Relaxed surfaces of Li4Ba2SrBi4 (Immm)

Miller indices refer to the conventional cell with roughly a = 5.1 Å, b = 7.6 Å, c = 16.5 Å. A slab's termination, or an adsorbate's site, needn't be the most stable one. Unless it was free, the lattice is the bulk crystal's, which may come from another functional.

A (011) slab with Ba2Bi6Li2Sr beyond the crystal's formula (8 Ba, 18 Bi, 14 Li and 4 Sr atoms), relaxed in r2SCAN+rVV10:
44
Lattice="5.0809 0 0 0 18.1572 0 0 0 27.7575" pbc="T T F"
Bi 2.54 14.14 7.719
Ba 2.54 18.035 7.839
Li 0 4.939 8.044
Ba 0 8.8 7.967
Bi 0 2.167 8.242
Bi 2.54 11.227 8.323
Bi 2.54 6.533 8.956
Bi 0 15.506 9.117
Sr 2.54 3.23 10.233
Li 0 0.29 10.31
Sr 0 12.249 10.381
Li 2.54 9.116 10.459
Li 0 6.43 10.565
Li 2.54 15.266 10.621
Bi 2.54 18.067 11.727
Bi 0 9.129 11.959
Bi 0 4.102 12.472
Bi 2.54 13.126 12.534
Li 0 1.169 12.941
Ba 2.54 6.678 12.979
Ba 0 15.778 12.984
Li 2.54 10.234 13.073
Li 2.54 17.406 14.685
Ba 2.54 2.805 14.779
Li 0 8.314 14.816
Ba 0 11.863 14.774
Bi 2.54 14.515 15.224
Bi 0 5.382 15.286
Bi 0 0.354 15.799
Bi 2.54 9.573 16.03
Li 2.54 12.375 17.137
Li 0 3.054 17.193
Li 2.54 0.367 17.298
Li 0 9.193 17.447
Sr 0 15.392 17.377
Sr 2.54 6.253 17.525
Bi 0 12.134 18.641
Bi 2.54 2.951 18.802
Bi 2.54 16.414 19.435
Bi 0 7.317 19.516
Li 0 4.545 19.714
Ba 0 0.684 19.79
Ba 2.54 9.605 19.919
Bi 2.54 13.501 20.038

A (011) slab (4 Ba, 8 Bi, 8 Li and 2 Sr atoms), relaxed in r2SCAN+rVV10:
22
Lattice="5.0809 0 0 2.5405 9.0786 0 0 0 27.7575" pbc="T T F"
Ba 5.081 8.782 7.887
Li 5.081 4.842 8.129
Bi 5.081 2.057 8.383
Bi 2.54 6.389 9
Sr 2.54 3.156 10.343
Li 2.54 9.069 10.332
Li 5.081 6.423 10.561
Bi 2.54 0.027 11.937
Bi 5.081 4.129 12.476
Li 5.081 1.217 12.893
Ba 2.54 6.7 12.97
Ba 2.54 2.784 14.787
Li 5.081 8.266 14.864
Bi 5.081 5.354 15.281
Bi 5.081 0.378 15.82
Li 5.081 3.061 17.197
Li 2.54 0.415 17.426
Sr 2.54 6.328 17.414
Bi 2.54 3.095 18.757
Bi 5.081 7.426 19.375
Li 5.081 4.642 19.629
Ba 5.081 0.702 19.87

A (011) slab with Ba2 beyond the crystal's formula (10 Ba, 16 Bi, 16 Li and 4 Sr atoms), relaxed in r2SCAN+rVV10:
46
Lattice="9.4273 0 0 -2.7384 9.7859 0 0 0 31.3829" pbc="T T F"
Ba 1.494 8.34 8.343
Ba 8.439 2.389 9.758
Ba 6.963 7.203 9.892
Bi 2.015 0.512 10.001
Bi 0.642 5.512 10.008
Li 3.398 5.916 10.13
Li 4.618 1.562 10.162
Bi 3.985 9.055 10.624
Bi 5.485 4.152 10.887
Li 0.023 0.022 12.127
Sr 2.302 3.274 12.138
Li -1.323 4.893 12.146
Sr 0.912 8.177 12.265
Li 6.216 1.721 12.431
Li 4.771 6.623 12.467
Bi -0.66 2.436 13.688
Bi 7.342 7.35 13.705
Bi 3.968 1.112 14.302
Bi 2.583 5.997 14.309
Li 1.136 0.304 14.768
Ba 5.764 4.242 14.767
Li -0.248 5.222 14.778
Ba 4.407 9.155 14.843
Ba 1.987 3.186 16.54
Li 7.996 2.252 16.615
Li 6.642 7.12 16.605
Ba 0.63 8.1 16.616
Bi 5.165 1.444 17.081
Bi 3.811 6.344 17.074
Bi 0.365 0.12 17.695
Bi -0.948 4.991 17.677
Li 1.623 5.718 18.916
Li 2.916 0.835 18.952
Sr 5.482 4.165 19.117
Li -1.71 7.449 19.237
Sr 4.092 9.068 19.245
Li -0.317 2.534 19.256
Bi 0.909 8.19 20.496
Bi 2.409 3.286 20.759
Li 4.515 0.994 21.22
Li 2.997 6.425 21.253
Bi 7.118 2.043 21.382
Bi 5.752 6.83 21.375
Ba -0.568 5.139 21.491
Ba 0.694 0.166 21.624
Ba 4.9 4.002 23.039

A (011) slab with Ba6Bi6Li2Sr beyond the crystal's formula (12 Ba, 18 Bi, 14 Li and 4 Sr atoms), relaxed in r2SCAN+rVV10:
48
Lattice="9.4273 0 0 2.7384 9.7859 0 0 0 32.3266" pbc="T T F"
Bi 7.672 0.465 7.987
Ba 1.288 2.056 8.845
Ba 2.698 7.319 8.826
Ba 6.674 3.299 10.112
Ba 8.027 8.409 10.335
Bi 9.826 5.147 10.359
Bi 8.535 0.242 10.899
Li 3.076 4.417 10.885
Bi 5.115 6.391 11.187
Bi 3.745 1.685 11.306
Li 4.877 9.173 12.11
Li 7.754 5.683 12.541
Li 6.358 0.922 12.688
Sr 10.043 2.599 12.824
Sr 11.352 7.23 12.817
Li 4.657 3.985 12.95
Bi 8.447 8.184 14.137
Bi 7.091 3.306 14.22
Bi 2.311 4.629 14.809
Bi 3.522 9.56 14.822
Ba 5.482 6.471 15.147
Ba 4.036 1.423 15.164
Li 7.434 0.536 15.327
Li 8.896 5.45 15.28
Li 6.314 3.484 17.047
Li 7.776 8.398 17
Ba 9.727 2.463 17.18
Ba 11.174 7.511 17.163
Bi 3.471 4.305 17.518
Bi 4.999 9.16 17.505
Bi 8.119 5.629 18.107
Bi 6.763 0.75 18.189
Li 10.553 4.949 19.376
Sr 3.858 1.704 19.509
Sr 5.167 6.335 19.503
Li 8.852 8.012 19.639
Li 7.456 3.251 19.786
Li 3.643 9.547 20.217
Bi 2.038 7.249 21.021
Bi 10.095 2.543 21.139
Li 2.706 4.517 21.442
Bi 6.675 8.692 21.428
Ba 7.183 0.525 21.992
Bi 5.384 3.787 21.968
Ba 8.536 5.635 22.215
Ba 3.085 1.616 23.5
Ba 4.494 6.878 23.482
Bi 7.538 8.469 24.339

A (011) slab with Ba4Bi4 beyond the crystal's formula (12 Ba, 20 Bi, 16 Li and 4 Sr atoms), relaxed in r2SCAN+rVV10:
52
Lattice="9.4273 0 0 2.7384 9.7859 0 0 0 33.5623" pbc="T T F"
Bi 2.474 4.804 8.378
Ba 3.666 1.581 8.77
Bi 6.976 0.853 9.131
Ba 5.655 6.177 9.19
Ba 11.036 7.523 10.527
Ba 9.652 2.645 10.639
Bi 4.801 9.171 10.993
Li 6.135 3.233 11.055
Li 7.588 8.649 11.12
Bi 3.458 4.281 11.214
Bi 8.082 5.658 11.785
Bi 6.807 0.716 12.169
Li 10.699 4.96 13.149
Li 2.829 9.746 13.145
Sr 3.586 1.546 13.292
Sr 5.062 6.559 13.294
Li 7.597 3.28 13.514
Li 8.943 7.906 13.506
Bi 10.111 2.458 14.779
Bi 2.069 7.332 14.792
Bi 5.346 3.77 15.383
Bi 6.728 8.669 15.392
Li 2.5 4.577 15.806
Li 3.859 9.472 15.849
Ba 7.178 0.64 15.93
Ba 8.525 5.52 15.945
Ba 3.346 1.71 17.618
Ba 4.693 6.591 17.633
Li 10.75 7.544 17.714
Li 9.371 2.653 17.756
Bi 6.525 3.46 18.179
Bi 7.881 8.347 18.17
Bi 1.759 4.773 18.783
Bi 3.113 9.685 18.77
Li 4.274 3.95 20.048
Li 5.666 9.11 20.056
Sr 6.809 0.671 20.268
Sr 8.285 5.685 20.27
Li 1.172 2.271 20.413
Li 2.353 7.27 20.418
Bi 5.064 6.515 21.394
Bi 3.789 1.573 21.778
Bi 8.413 2.95 22.349
Li 7.021 8.367 22.442
Li 5.736 3.998 22.507
Bi 9.808 7.845 22.569
Ba 2.219 4.585 22.923
Ba 3.574 9.493 23.035
Ba 6.216 1.053 24.372
Bi 4.895 6.377 24.431
Ba 8.205 5.649 24.792
Bi 9.397 2.426 25.184

A (011) slab with Ba2Bi2 beyond the crystal's formula (6 Ba, 10 Bi, 8 Li and 2 Sr atoms), relaxed in r2SCAN+rVV10:
26
Lattice="5.0809 0 0 2.5405 9.0786 0 0 0 32.3266" pbc="T T F"
Bi 2.54 7.254 7.782
Ba 2.54 0.445 8.479
Ba 5.081 5.521 9.824
Bi 2.54 8.017 10.708
Li 5.081 1.747 10.846
Bi 2.54 3.111 11.132
Li 2.54 5.748 12.512
Sr 5.081 9.009 12.745
Li 5.081 3.442 12.871
Bi 5.081 5.931 14.204
Bi 5.081 1.006 14.754
Li 2.54 7.096 15.179
Ba 2.54 3.567 15.306
Ba 5.081 8.673 17.021
Li 5.081 5.144 17.148
Bi 5.081 2.156 17.573
Bi 2.54 6.309 18.123
Li 2.54 8.797 19.456
Sr 2.54 3.231 19.582
Li 5.081 6.491 19.815
Bi 2.54 0.051 21.195
Li 5.081 1.414 21.481
Bi 5.081 4.222 21.619
Ba 2.54 6.719 22.503
Ba 2.54 2.716 23.848
Bi 5.081 4.985 24.544

A (011) slab with Bi4Li4Sr3 beyond the crystal's formula (2 Ba, 8 Bi, 8 Li and 4 Sr atoms), relaxed in r2SCAN+rVV10:
22
Lattice="5.0809 0 0 2.5405 9.0786 0 0 0 27.7575" pbc="T T F"
Li 5.081 4.852 8.058
Sr 5.081 8.807 8.151
Bi 5.081 2.015 8.383
Bi 2.54 6.426 8.988
Sr 2.54 3.17 10.32
Li 2.54 9.074 10.366
Li 5.081 6.393 10.557
Bi 2.54 0.027 11.938
Bi 5.081 4.119 12.475
Li 5.081 1.219 12.903
Ba 2.54 6.695 12.972
Ba 2.54 2.789 14.786
Li 5.081 8.265 14.854
Bi 5.081 5.364 15.282
Bi 5.081 0.377 15.82
Li 5.081 3.091 17.201
Li 2.54 0.41 17.391
Sr 2.54 6.313 17.437
Bi 2.54 3.058 18.77
Bi 5.081 7.468 19.374
Sr 5.081 0.676 19.606
Li 5.081 4.632 19.699

A (011) slab with Bi4Li4Sr3 beyond the crystal's formula (6 Ba, 16 Bi, 16 Li and 6 Sr atoms), relaxed in r2SCAN+rVV10:
44
Lattice="9.4273 0 0 -2.7384 9.7859 0 0 0 27.7575" pbc="T T F"
Ba 7.092 7.262 7.844
Li 4.684 1.318 8.073
Li 3.289 6.186 8.116
Sr 8.48 2.371 8.198
Bi 1.958 0.583 8.381
Bi 0.599 5.407 8.389
Bi 5.496 4.158 8.997
Bi 4.112 9.082 8.995
Sr 2.376 3.298 10.346
Li 8.037 4.929 10.349
Sr 0.981 8.193 10.319
Li 6.697 9.746 10.348
Li 4.836 6.629 10.549
Li 6.137 1.717 10.57
Bi -0.663 2.451 11.929
Bi -2.021 7.349 11.949
Bi 3.964 1.108 12.482
Bi 2.61 6.007 12.47
Li 1.167 0.33 12.907
Li -0.19 5.219 12.89
Ba 5.767 4.253 12.973
Ba 4.394 9.142 12.967
Ba 2 3.199 14.79
Ba 0.628 8.089 14.785
Li 7.966 2.226 14.85
Li 6.584 7.123 14.868
Bi 5.169 1.448 15.276
Bi 3.784 6.334 15.287
Bi 0.368 0.104 15.829
Bi -1.012 4.992 15.809
Li 2.996 0.839 17.187
Li 1.558 5.712 17.209
Li -0.303 2.596 17.409
Sr 5.413 4.149 17.438
Li -1.643 7.412 17.409
Sr 4.018 9.043 17.412
Bi 2.283 3.26 18.763
Bi 0.899 8.184 18.761
Bi 7.174 1.972 19.377
Bi 5.795 6.934 19.368
Sr 0.652 0.184 19.559
Li 3.105 6.155 19.641
Li 4.448 1.238 19.684
Ba -0.698 5.079 19.913

A (011) slab with Ba2Bi6Li2Sr beyond the crystal's formula (4 Ba, 10 Bi, 6 Li and 2 Sr atoms), relaxed in r2SCAN+rVV10:
22
Lattice="5.0809 0 0 2.5405 9.0786 0 0 0 27.7575" pbc="T T F"
Bi 5.081 5.17 7.807
Ba 5.081 8.892 7.866
Bi 5.081 2.156 8.215
Bi 2.54 6.505 9.132
Sr 2.54 3.225 10.297
Li 5.081 0.236 10.41
Li 5.081 6.274 10.617
Bi 5.081 9.073 11.828
Bi 5.081 4.079 12.507
Li 5.081 1.156 13.03
Ba 2.54 6.703 13.003
Li 5.081 8.328 14.728
Ba 2.54 2.78 14.755
Bi 5.081 5.404 15.251
Bi 5.081 0.411 15.93
Li 5.081 3.209 17.14
Li 2.54 0.169 17.347
Sr 2.54 6.258 17.46
Bi 2.54 2.978 18.625
Bi 5.081 7.327 19.542
Ba 5.081 0.592 19.891
Bi 5.081 4.314 19.951

A (011) slab with Ba6Bi8Li2Sr beyond the crystal's formula (12 Ba, 20 Bi, 14 Li and 4 Sr atoms), relaxed in r2SCAN+rVV10:
50
Lattice="9.4273 0 0 -2.7384 9.7859 0 0 0 32.3266" pbc="T T F"
Bi 6.316 4.431 7.844
Bi 5.097 9.325 7.85
Ba -0.124 2.694 8.647
Ba -1.446 7.426 8.656
Ba 5.316 1.486 9.856
Ba 3.917 6.371 9.976
Bi 7.06 4.612 10.741
Bi 5.691 9.51 10.773
Li 1.711 0.48 10.939
Bi 2.362 3.216 11.213
Bi 0.957 8.267 11.208
Li 4.885 3.951 12.533
Li 3.473 8.941 12.545
Li 1.5 5.702 12.563
Sr 8.707 2.464 12.779
Sr 7.339 7.304 12.785
Li 3.389 0.943 12.88
Bi 4.291 6.47 14.11
Bi 5.762 1.619 14.256
Bi 0.976 0.266 14.761
Bi -0.48 5.149 14.809
Ba 2.72 3.416 15.218
Li 6.099 4.38 15.249
Ba 1.384 8.285 15.247
Li 4.807 9.223 15.179
Li 4.927 1.415 17.147
Ba 8.349 2.353 17.08
Li 3.634 6.258 17.077
Ba 7.013 7.221 17.108
Bi 0.786 5.489 17.517
Bi 2.068 0.586 17.565
Bi 3.971 9.018 18.071
Bi 5.442 4.167 18.217
Li 6.344 9.694 19.447
Sr 2.394 3.334 19.542
Sr 1.026 8.174 19.547
Li 6.26 1.697 19.782
Li -1.194 4.936 19.763
Li 4.848 6.687 19.794
Bi -0.651 2.371 21.119
Bi -2.056 7.422 21.113
Li 1.333 0.372 21.387
Bi 4.042 1.128 21.554
Bi 2.673 6.026 21.586
Ba 5.816 4.266 22.351
Ba 4.418 9.152 22.471
Ba 1.752 3.212 23.671
Ba 0.43 7.944 23.68
Bi 4.636 1.313 24.477
Bi 3.417 6.207 24.483

A (011) slab with Ba2Bi4Li6 beyond the crystal's formula (4 Ba, 8 Bi, 10 Li and 1 Sr atoms), relaxed in r2SCAN+rVV10:
23
Lattice="5.0809 0 0 2.5405 9.0786 0 0 0 29.5702" pbc="T T F"
Li 5.081 3.753 8.128
Li 5.081 8.96 8.781
Bi 5.081 6.131 9.453
Li 2.54 7.316 9.484
Bi 5.081 1.247 9.599
Ba 2.54 3.875 10.604
Ba 5.081 8.632 12.153
Li 5.081 5.168 12.433
Bi 5.081 2.148 12.561
Bi 2.54 6.283 13.462
Li 2.54 8.958 14.564
Sr 2.54 3.161 14.785
Li 5.081 6.443 15.006
Bi 2.54 0.04 16.108
Bi 5.081 4.174 17.009
Li 5.081 1.154 17.138
Ba 2.54 6.769 17.418
Ba 2.54 2.448 18.966
Bi 5.081 5.075 19.971
Bi 5.081 0.191 20.117
Li 5.081 8.085 20.087
Li 2.54 6.44 20.789
Li 5.081 2.569 21.442

A (011) slab with Ba6Bi6Sr beyond the crystal's formula (12 Ba, 18 Bi, 12 Li and 4 Sr atoms), relaxed in r2SCAN+rVV10:
46
Lattice="9.4273 0 0 -2.7384 9.7859 0 0 0 32.3266" pbc="T T F"
Bi 5.106 9.327 8.034
Ba 0.093 2.551 8.946
Ba -1.302 7.668 8.962
Ba 5.395 1.408 10.303
Ba 3.981 6.486 10.316
Bi 7.243 4.668 10.548
Bi 5.884 9.56 10.943
Bi 2.523 3.339 11.253
Bi 1.097 8.223 11.372
Li 0.657 5.443 11.792
Li 2.132 0.614 12.039
Li 5.169 4.083 12.584
Li 3.704 8.95 12.729
Sr 8.634 2.508 12.884
Sr 7.322 7.234 12.894
Bi 5.727 1.607 14.187
Bi 4.364 6.493 14.191
Bi 0.8 0.224 14.851
Bi -0.55 5.121 14.869
Ba 2.694 3.396 14.998
Ba 1.313 8.279 15.052
Li 6.094 4.35 15.359
Li 4.74 9.232 15.374
Li 4.993 1.406 16.953
Li 3.639 6.287 16.967
Ba 8.42 2.358 17.274
Ba 7.039 7.242 17.328
Bi 2.244 0.628 17.476
Bi 0.856 5.517 17.458
Bi 5.369 4.145 18.136
Bi 4.006 9.031 18.139
Sr 2.412 3.404 19.433
Sr 1.099 8.129 19.442
Li 6.029 1.687 19.597
Li 4.564 6.555 19.742
Li 0.912 0.238 20.288
Li -0.351 5.195 20.534
Bi 8.637 2.415 20.955
Bi 7.21 7.299 21.074
Bi 3.849 1.078 21.383
Bi 2.49 5.97 21.779
Ba 5.753 4.152 22.011
Ba 4.338 9.23 22.024
Ba 1.608 2.97 23.365
Ba 0.212 8.087 23.381
Bi 4.627 1.311 24.292

A (011) slab with Ba2Bi4Li2Sr3 beyond the crystal's formula (8 Ba, 16 Bi, 14 Li and 6 Sr atoms), relaxed in r2SCAN+rVV10:
44
Lattice="9.4273 0 0 -2.7384 9.7859 0 0 0 27.7575" pbc="T T F"
Sr 4.674 1.308 7.369
Ba 7.094 7.226 7.882
Ba 8.55 2.434 7.993
Li 3.304 6.202 8.111
Bi 0.651 5.481 8.348
Bi 1.88 0.499 8.441
Bi 5.469 4.179 8.919
Bi 4.092 9.046 8.896
Li -1.353 4.931 10.33
Li 6.599 9.733 10.343
Sr 2.345 3.312 10.357
Sr 0.967 8.169 10.36
Li 6.163 1.713 10.537
Li 4.823 6.635 10.543
Bi -0.679 2.45 11.903
Bi -2.049 7.341 11.919
Bi 3.981 1.112 12.476
Bi 2.612 6.011 12.474
Li 1.156 0.32 12.902
Li -0.215 5.219 12.923
Ba 5.779 4.252 12.985
Ba 4.403 9.149 13.007
Ba 1.991 3.192 14.75
Li 6.61 7.123 14.834
Ba 0.615 8.089 14.773
Li 7.977 2.236 14.855
Bi 5.151 1.444 15.282
Bi 3.782 6.33 15.284
Bi -0.984 5.001 15.838
Bi 0.384 0.106 15.855
Li 2.97 0.843 17.221
Li 1.571 5.707 17.214
Li -0.205 2.608 17.415
Sr 5.427 4.173 17.397
Li -1.68 7.411 17.428
Sr 4.049 9.03 17.401
Bi 0.925 8.163 18.839
Bi 2.302 3.296 18.862
Bi 7.253 2.056 19.316
Bi 5.743 6.86 19.409
Li 3.09 6.139 19.647
Ba 0.583 0.122 19.765
Ba -0.7 5.115 19.876
Sr 4.459 1.247 20.388

A (011) slab with Ba2Bi4Li8 beyond the crystal's formula (4 Ba, 8 Bi, 12 Li and 1 Sr atoms), relaxed in r2SCAN+rVV10:
25
Lattice="5.0809 0 0 2.5405 9.0786 0 0 0 29.8242" pbc="T T F"
Li 2.54 6.688 8.114
Li 5.081 3.138 8.175
Li 5.081 8.66 8.857
Bi 5.081 5.765 9.299
Bi 5.081 0.748 9.685
Ba 2.54 3.42 10.663
Li 2.54 7.005 10.689
Li 5.081 5.144 12.425
Ba 5.081 8.757 12.415
Bi 5.081 2.264 12.96
Bi 2.54 6.345 13.454
Li 5.081 0.013 14.814
Sr 2.54 3.161 14.912
Li 5.081 6.309 15.01
Bi 5.081 9.056 16.37
Bi 5.081 4.058 16.865
Li 5.081 1.179 17.399
Ba 2.54 6.644 17.41
Li 5.081 8.395 19.135
Ba 2.54 2.902 19.162
Bi 5.081 5.575 20.139
Bi 5.081 0.557 20.526
Li 2.54 6.741 20.967
Li 5.081 3.184 21.65
Li 5.081 8.712 21.71

A (011) slab with H added as an adsorbate (4 Ba, 8 Bi, 1 H, 8 Li and 2 Sr atoms), relaxed in RPBE with the first 15 atoms held:
23
Lattice="5.1759 0 0 2.588 9.2802 0 0 0 28.1035" pbc="T T F"
Ba 5.176 9.031 6.688
Li 5.176 5.001 7.01
Bi 5.176 2.154 7.139
Bi 2.588 6.591 7.807
Li 5.176 0.059 9.167
Sr 2.588 3.265 9.169
Li 5.176 6.648 9.421
Bi 2.588 0.084 10.823
Bi 5.176 4.293 11.365
Li 5.176 1.317 11.781
Ba 2.588 6.911 11.868
Ba 2.588 2.927 13.736
Li 5.176 8.521 13.822
Bi 5.176 5.544 14.239
Bi 5.176 0.473 14.781
Li 5.175 3.228 16.121
Sr 2.585 6.568 16.326
Li 2.63 0.497 16.461
Bi 2.579 3.316 17.837
H 3.383 7.817 18.408
Li 5.159 4.806 18.544
Bi 5.212 7.654 18.817
Ba 5.181 1.04 18.867

A (011) slab with H added as an adsorbate (4 Ba, 8 Bi, 1 H, 8 Li and 2 Sr atoms), relaxed in RPBE with the first 15 atoms held:
23
Lattice="5.1759 0 0 2.588 9.2802 0 0 0 28.1035" pbc="T T F"
Ba 5.176 9.031 6.688
Li 5.176 5.001 7.01
Bi 5.176 2.154 7.139
Bi 2.588 6.591 7.807
Li 5.176 0.059 9.167
Sr 2.588 3.265 9.169
Li 5.176 6.648 9.421
Bi 2.588 0.084 10.823
Bi 5.176 4.293 11.365
Li 5.176 1.317 11.781
Ba 2.588 6.911 11.868
Ba 2.588 2.927 13.736
Li 5.176 8.521 13.822
Bi 5.176 5.544 14.239
Bi 5.176 0.473 14.781
Li 5.183 3.209 16.158
Li 2.595 0.682 16.424
Sr 2.602 6.502 16.366
Bi 2.607 3.293 17.889
Bi 5.202 7.684 18.32
Li 5.194 4.772 18.599
Ba 5.205 0.878 18.805
H 5.039 8.163 20.091

A (011) slab with H added as an adsorbate (4 Ba, 8 Bi, 1 H, 8 Li and 2 Sr atoms), relaxed in RPBE with the first 15 atoms held:
23
Lattice="5.1759 0 0 2.588 9.2802 0 0 0 28.1035" pbc="T T F"
Ba 5.176 9.031 6.688
Li 5.176 5.001 7.01
Bi 5.176 2.154 7.139
Bi 2.588 6.591 7.807
Li 5.176 0.059 9.167
Sr 2.588 3.265 9.169
Li 5.176 6.648 9.421
Bi 2.588 0.084 10.823
Bi 5.176 4.293 11.365
Li 5.176 1.317 11.781
Ba 2.588 6.911 11.868
Ba 2.588 2.927 13.736
Li 5.176 8.521 13.822
Bi 5.176 5.544 14.239
Bi 5.176 0.473 14.781
Li 5.18 3.214 16.124
Li 2.543 0.5 16.4
Sr 2.605 6.593 16.366
Bi 2.584 3.278 17.853
Li 5.206 4.782 18.578
H 4.038 6.383 18.634
Bi 5.267 7.787 18.703
Ba 5.192 0.954 18.814

A (011) slab with OH added as an adsorbate (4 Ba, 8 Bi, 1 H, 8 Li, 1 O and 2 Sr atoms), relaxed in RPBE with the first 15 atoms held:
24
Lattice="5.1759 0 0 2.588 9.2802 0 0 0 28.1035" pbc="T T F"
Ba 5.176 9.031 6.688
Li 5.176 5.001 7.01
Bi 5.176 2.154 7.139
Bi 2.588 6.591 7.807
Li 5.176 0.059 9.167
Sr 2.588 3.265 9.169
Li 5.176 6.648 9.421
Bi 2.588 0.084 10.823
Bi 5.176 4.293 11.365
Li 5.176 1.317 11.781
Ba 2.588 6.911 11.868
Ba 2.588 2.927 13.736
Li 5.176 8.521 13.822
Bi 5.176 5.544 14.239
Bi 5.176 0.473 14.781
Li 5.114 3.325 16.261
Li 2.592 0.299 16.519
Sr 2.593 6.524 16.507
Bi 2.527 3.116 17.5
Bi 5.189 7.539 18.604
Ba 5.159 1.024 19.255
Li 5.473 4.559 19.457
O 5.192 3.11 20.585
H 4.668 3.314 21.373

A (011) slab with OH added as an adsorbate (4 Ba, 8 Bi, 1 H, 8 Li, 1 O and 2 Sr atoms), relaxed in RPBE with the first 15 atoms held:
24
Lattice="5.1759 0 0 2.588 9.2802 0 0 0 28.1035" pbc="T T F"
Ba 5.176 9.031 6.688
Li 5.176 5.001 7.01
Bi 5.176 2.154 7.139
Bi 2.588 6.591 7.807
Li 5.176 0.059 9.167
Sr 2.588 3.265 9.169
Li 5.176 6.648 9.421
Bi 2.588 0.084 10.823
Bi 5.176 4.293 11.365
Li 5.176 1.317 11.781
Ba 2.588 6.911 11.868
Ba 2.588 2.927 13.736
Li 5.176 8.521 13.822
Bi 5.176 5.544 14.239
Bi 5.176 0.473 14.781
Li 5.176 3.221 16.132
Sr 2.588 6.568 16.325
Li 2.588 0.544 16.427
Bi 2.588 3.336 17.875
Li 5.177 4.777 18.526
Bi 5.176 7.669 18.621
O 2.588 7.577 18.7
Ba 5.176 0.971 18.847
H 2.588 6.888 19.387

A (011) slab (4 Ba, 8 Bi, 8 Li and 2 Sr atoms), relaxed in RPBE with the first 15 atoms held:
22
Lattice="5.1759 0 0 2.588 9.2802 0 0 0 28.1035" pbc="T T F"
Ba 5.176 9.031 6.688
Li 5.176 5.001 7.01
Bi 5.176 2.154 7.139
Bi 2.588 6.591 7.807
Li 5.176 0.059 9.167
Sr 2.588 3.265 9.169
Li 5.176 6.648 9.421
Bi 2.588 0.084 10.823
Bi 5.176 4.293 11.365
Li 5.176 1.317 11.781
Ba 2.588 6.911 11.868
Ba 2.588 2.927 13.736
Li 5.176 8.521 13.822
Bi 5.176 5.544 14.239
Bi 5.176 0.473 14.781
Li 5.18 3.194 16.182
Li 2.588 0.501 16.443
Sr 2.587 6.574 16.44
Bi 2.591 3.25 17.808
Bi 5.175 7.69 18.47
Li 5.189 4.838 18.575
Ba 5.175 0.818 18.919

A (121) slab with H added as an adsorbate (6 Ba, 12 Bi, 1 H, 12 Li and 3 Sr atoms), relaxed in RPBE with the first 20 atoms held:
34
Lattice="9.6343 0 0 -3.6951 11.5216 0 0 0 23.7125" pbc="T T F"
Li 1.311 8.406 6.778
Bi 0.973 1.115 7.23
Bi 2.152 11.063 7.18
Ba 0.236 4.668 7.311
Li 7.851 1.483 7.618
Bi 3.466 6.387 7.571
Sr 5.277 9.594 7.584
Li 6.324 5.8 7.847
Li -0.687 10.645 7.753
Ba 4.134 2.614 7.853
Bi -1.321 7.823 8.194
Bi 7.207 3.568 9.663
Li 6.352 0.615 9.884
Bi 2.415 5.029 10.194
Ba 1.738 8.721 10.153
Sr 0.695 1.967 10.606
Li -0.55 5.877 10.598
Li -1.755 9.578 10.615
Bi 4.915 10.426 11.018
Ba 5.591 6.734 11.059
Li 4.709 3.263 11.323
Bi 3.848 0.324 11.555
Bi -1.016 7.616 13.038
H 6.173 5.237 13.241
Ba 6.921 1.215 13.371
Li 3.084 2.408 13.387
Li 1.001 9.614 13.376
Li 8.088 4.795 13.553
Sr 1.961 5.858 13.599
Bi 3.866 9.022 13.639
Ba -2.532 10.771 13.9
Bi 0.423 2.792 14.028
Bi 5.074 4.289 14.461
Li 6.034 7.034 14.451

A (121) slab with H added as an adsorbate (6 Ba, 12 Bi, 1 H, 12 Li and 3 Sr atoms), relaxed in RPBE with the first 20 atoms held:
34
Lattice="9.6343 0 0 -3.6951 11.5216 0 0 0 23.7125" pbc="T T F"
Li 1.311 8.406 6.778
Bi 0.973 1.115 7.23
Bi 2.152 11.063 7.18
Ba 0.236 4.668 7.311
Li 7.851 1.483 7.618
Bi 3.466 6.387 7.571
Sr 5.277 9.594 7.584
Li 6.324 5.8 7.847
Li -0.687 10.645 7.753
Ba 4.134 2.614 7.853
Bi -1.321 7.823 8.194
Bi 7.207 3.568 9.663
Li 6.352 0.615 9.884
Bi 2.415 5.029 10.194
Ba 1.738 8.721 10.153
Sr 0.695 1.967 10.606
Li -0.55 5.877 10.598
Li -1.755 9.578 10.615
Bi 4.915 10.426 11.018
Ba 5.591 6.734 11.059
Li 4.68 3.368 11.316
Bi 3.78 0.386 11.557
Bi -1.009 7.641 13.076
Ba 6.769 1.363 13.316
Li 0.955 9.698 13.362
Li 3.14 2.532 13.503
Sr 2.116 6.03 13.645
Bi 3.819 9.194 13.692
Bi 0.321 2.979 13.936
Ba -2.56 10.796 13.879
Li 7.868 5.009 13.991
Bi 5.098 4.435 14.097
Li 5.855 7.142 14.439
H 0.843 1.946 15.373

A (121) slab with H added as an adsorbate (6 Ba, 12 Bi, 1 H, 12 Li and 3 Sr atoms), relaxed in RPBE with the first 20 atoms held:
34
Lattice="9.6343 0 0 -3.6951 11.5216 0 0 0 23.7125" pbc="T T F"
Li 1.311 8.406 6.778
Bi 0.973 1.115 7.23
Bi 2.152 11.063 7.18
Ba 0.236 4.668 7.311
Li 7.851 1.483 7.618
Bi 3.466 6.387 7.571
Sr 5.277 9.594 7.584
Li 6.324 5.8 7.847
Li -0.687 10.645 7.753
Ba 4.134 2.614 7.853
Bi -1.321 7.823 8.194
Bi 7.207 3.568 9.663
Li 6.352 0.615 9.884
Bi 2.415 5.029 10.194
Ba 1.738 8.721 10.153
Sr 0.695 1.967 10.606
Li -0.55 5.877 10.598
Li -1.755 9.578 10.615
Bi 4.915 10.426 11.018
Ba 5.591 6.734 11.059
Li 4.634 3.248 11.277
Bi 3.852 0.341 11.585
Bi -0.979 7.611 13.081
Ba 6.975 1.252 13.319
Li 1.014 9.641 13.392
Li 3.208 2.421 13.604
Sr 2.072 5.859 13.572
Bi 3.87 9.073 13.665
Bi 5.355 4.416 13.931
Ba -2.506 10.795 13.904
Bi 0.486 2.799 14.031
Li -1.354 4.914 14.029
Li 6.047 7.177 14.419
H 3.866 4.22 15.023
